Relaxed surfaces of Tl2Mn2O7 (Fd-3m)

Miller indices refer to the conventional cell with roughly a = 9.9 Å. A slab's termination, or an adsorbate's site, needn't be the most stable one. Unless it was free, the lattice is the bulk crystal's, which may come from another functional.

A (331) slab (20 Mn, 70 O and 20 Tl atoms, net moment 57.8 μB), relaxed in r2SCAN with the first 44 atoms held:
110
Lattice="7.0023 0 0 3.5012 15.2613 0 0 0 25.6527" pbc="T T F"
O 5.252 5.535 10.838
Mn 3.501 4.819 11.007
Mn 7.002 4.819 11.007
Mn 5.252 12.45 11.007
Tl 8.753 12.45 11.007
O 1.751 4.104 11.176
O 3.857 11.327 11.637
O 6.647 11.327 11.637
O 5.252 1.694 11.744
O 1.751 1.205 11.859
Tl 0 0 12.143
Tl 3.501 0 12.143
O 3.146 6.344 12.081
O 7.358 6.344 12.081
Mn 1.751 7.631 12.143
Tl 5.252 7.631 12.143
O 3.146 8.917 12.205
O 7.358 8.917 12.205
O 8.753 14.056 12.427
O 5.252 13.567 12.542
O 3.857 3.935 12.649
O 6.647 3.935 12.649
O 8.753 11.157 13.11
Tl 1.751 2.811 13.279
Mn 5.252 2.811 13.279
Mn 3.501 10.442 13.279
Mn 7.002 10.442 13.279
O 5.252 9.726 13.448
O 3.857 1.688 13.909
O 6.647 1.688 13.909
O 1.751 7.317 14.016
O 5.252 6.827 14.131
Tl 3.501 5.623 14.415
Tl 7.002 5.623 14.415
O 3.857 11.967 14.353
O 6.647 11.967 14.353
Mn 5.252 13.253 14.415
Tl 8.753 13.253 14.415
O 3.857 14.54 14.477
O 6.647 14.54 14.477
O 1.751 4.418 14.699
O 5.252 3.928 14.814
O 3.146 9.557 14.921
O 7.358 9.557 14.921
O 5.252 5.198 7.125
O 1.751 5.686 7.286
O 3.786 10.723 7.443
O 6.718 10.723 7.443
Tl 8.753 11.873 7.483
O 3.942 13.181 7.626
O 6.561 13.181 7.626
O 1.751 2.875 7.729
Mn 5.252 11.825 7.731
Tl 3.584 3.988 7.767
Tl 6.92 3.988 7.767
O 5.252 2.4 8
O 3.203 7.852 8.116
O 7.301 7.852 8.116
Tl 5.252 6.818 8.604
Mn 1.751 6.825 8.713
O 8.753 13.911 8.656
O 5.252 15.175 8.685
Mn 3.57 14.444 8.83
Mn 6.933 14.444 8.83
O 3.141 5.646 9.38
O 7.362 5.646 9.38
O 5.252 11.38 9.463
Tl 3.452 9.547 9.55
Tl 7.051 9.547 9.55
O 8.753 10.904 9.556
O 3.855 0.744 9.773
O 6.649 0.744 9.773
Tl 1.751 2.021 9.764
Mn 5.252 2.033 9.839
O 3.847 3.265 10.001
O 6.656 3.265 10.001
O 5.252 8.478 10.126
O 8.753 7.909 10.274
O 3.801 13.569 10.378
O 6.703 13.569 10.378
O 1.751 1.466 15.401
Tl 5.252 8.635 15.479
Mn 3.492 0.771 15.559
Mn 7.012 0.771 15.559
Mn 8.753 8.56 15.561
O 5.252 0.073 15.716
O 3.287 7.373 16.241
O 7.217 7.373 16.241
O 5.252 12.871 16.237
O 8.753 12.425 16.378
Mn 5.252 3.489 16.53
O 3.962 2.305 16.608
O 6.541 2.305 16.608
Tl 3.483 11.204 16.88
Tl 7.02 11.204 16.88
Tl 1.751 3.255 17.019
O 3.821 4.809 16.955
O 6.683 4.809 16.955
O 8.753 9.639 17.085
O 5.252 9.988 17.146
O 3.912 15.18 17.175
O 6.592 15.18 17.175
Mn 5.252 13.94 17.627
Mn 3.518 6.37 17.663
Mn 6.986 6.37 17.663
Tl 8.753 14.168 17.785
O 5.252 6.715 18.134
O 1.751 6.253 18.17
O 3.795 12.97 18.357
O 6.708 12.97 18.357
